Relaxed crystal structures

FeIr3 (Pmm2), relaxed in r2SCAN:
{"group": "Pmm2", "cell": {"a": 2.72, "b": 4.355, "c": 4.659}, "sites": [["Fe", "1a", 0, 0, 0], ["Ir", "1c", 0.5, 0, 0.4926], ["Ir", "1b", 0, 0.5, 0.3342], ["Ir", "1d", 0.5, 0.5, 0.8376]]}
